Relaxed surfaces of NiP2 (C2/c)

Miller indices refer to the conventional cell with roughly a = 6.3 Å, b = 5.6 Å, c = 5.6 Å, beta = 119.5°. A slab's termination, or an adsorbate's site, needn't be the most stable one. Unless it was free, the lattice is the bulk crystal's, which may come from another functional.

A (100) slab (6 Ni and 12 P atoms), relaxed in RPBE:
18
Lattice="5.6388 0 0 0 5.6613 0 0 0 20.3875" pbc="T T F"
P 0.602 1.37 7.378
P 5.037 4.201 7.378
Ni 4.238 0.541 7.463
Ni 1.401 3.372 7.463
P 3.489 2.604 7.637
P 2.15 5.435 7.637
P 3.464 2.786 9.875
P 2.175 5.617 9.875
Ni 1.41 2.022 10.194
Ni 4.229 4.853 10.194
P 4.994 1.259 10.513
P 0.645 4.089 10.513
P 4.97 1.44 12.75
P 0.669 4.271 12.75
Ni 1.419 0.673 12.924
Ni 4.22 3.503 12.924
P 2.218 2.674 13.009
P 3.421 5.505 13.009

A (100) slab with CO2H added as an adsorbate (1 C, 1 H, 12 Ni, 2 O and 24 P atoms), relaxed in RPBE with the first 20 atoms held:
40
Lattice="5.6388 5.6613 0 -5.6388 5.6613 0 0 0 20.3875" pbc="T T F"
P 0.602 1.37 6.128
P -0.602 4.201 6.128
P 0.602 7.031 6.128
P -0.602 9.862 6.128
Ni 1.401 3.372 6.213
Ni -1.401 6.202 6.213
Ni 4.238 6.202 6.213
Ni 1.401 9.033 6.213
P -2.15 2.604 6.387
P -3.489 5.435 6.387
P 2.15 5.435 6.387
P -2.15 8.266 6.387
P -2.175 2.786 8.625
P -3.464 5.617 8.625
P 2.175 5.617 8.625
P -2.175 8.447 8.625
Ni 1.41 2.022 8.944
Ni -1.41 4.853 8.944
Ni 4.229 4.853 8.944
Ni 1.41 7.684 8.944
P -0.63 1.272 9.236
P -0.622 6.933 9.218
P 0.663 4.077 9.3
P 0.671 9.728 9.348
P -2.135 5.492 11.426
P 3.493 5.472 11.43
P -0.595 1.445 11.478
P 0.754 4.255 11.532
P -0.6 7.114 11.461
Ni -4.139 6.362 11.609
Ni 1.491 6.353 11.577
P 0.719 9.952 11.589
Ni -1.35 3.499 11.688
Ni -1.363 9.156 11.728
P 2.278 2.697 12.059
P 2.261 8.379 12.102
C 2.101 8.457 14.005
O 2.986 7.599 14.596
O 1.318 9.153 14.62
H 2.834 7.667 15.562

A (100) slab (12 Ni and 24 P atoms), relaxed in RPBE with the first 20 atoms held:
36
Lattice="5.6388 5.6613 0 -5.6388 5.6613 0 0 0 20.3875" pbc="T T F"
P 0.602 1.37 6.128
P -0.602 4.201 6.128
P 0.602 7.031 6.128
P -0.602 9.862 6.128
Ni 1.401 3.372 6.213
Ni -1.401 6.202 6.213
Ni 4.238 6.202 6.213
Ni 1.401 9.033 6.213
P -2.15 2.604 6.387
P -3.489 5.435 6.387
P 2.15 5.435 6.387
P -2.15 8.266 6.387
P -2.175 2.786 8.625
P -3.464 5.617 8.625
P 2.175 5.617 8.625
P -2.175 8.447 8.625
Ni 1.41 2.022 8.944
Ni -1.41 4.853 8.944
Ni 4.229 4.853 8.944
Ni 1.41 7.684 8.944
P -0.629 1.269 9.222
P -0.628 6.93 9.218
P 0.661 4.08 9.316
P 0.662 9.741 9.318
P -2.138 5.452 11.411
P 3.5 5.455 11.42
P -0.594 1.425 11.457
P -0.592 7.087 11.452
P 0.75 4.24 11.561
Ni -4.139 6.327 11.579
Ni 1.501 6.329 11.59
P 0.752 9.897 11.564
Ni -1.353 3.469 11.701
Ni -1.354 9.13 11.688
P 2.288 2.662 11.965
P 2.288 8.325 12.006

A (100) slab with CO2H added as an adsorbate (1 C, 1 H, 12 Ni, 2 O and 24 P atoms), relaxed in RPBE with the first 20 atoms held:
40
Lattice="5.6388 5.6613 0 -5.6388 5.6613 0 0 0 20.3875" pbc="T T F"
P 0.602 1.37 6.128
P -0.602 4.201 6.128
P 0.602 7.031 6.128
P -0.602 9.862 6.128
Ni 1.401 3.372 6.213
Ni -1.401 6.202 6.213
Ni 4.238 6.202 6.213
Ni 1.401 9.033 6.213
P -2.15 2.604 6.387
P -3.489 5.435 6.387
P 2.15 5.435 6.387
P -2.15 8.266 6.387
P -2.175 2.786 8.625
P -3.464 5.617 8.625
P 2.175 5.617 8.625
P -2.175 8.447 8.625
Ni 1.41 2.022 8.944
Ni -1.41 4.853 8.944
Ni 4.229 4.853 8.944
Ni 1.41 7.684 8.944
P 0.63 4.101 9.233
P 0.624 9.764 9.224
P -0.668 1.233 9.338
P -0.664 6.911 9.3
P 2.149 8.319 11.439
P 2.167 2.639 11.48
P 0.613 4.27 11.476
P -0.739 7.072 11.528
P 0.608 9.937 11.462
P -0.703 1.455 11.577
Ni -1.482 3.522 11.608
Ni -4.262 6.318 11.724
Ni 1.373 6.318 11.68
Ni -1.474 9.168 11.739
P -2.266 5.516 12.047
P 3.388 5.544 12.119
O 3.491 5.799 13.866
O -1.384 9.358 14.423
C 3.902 4.826 14.709
H 3.867 5.212 15.747
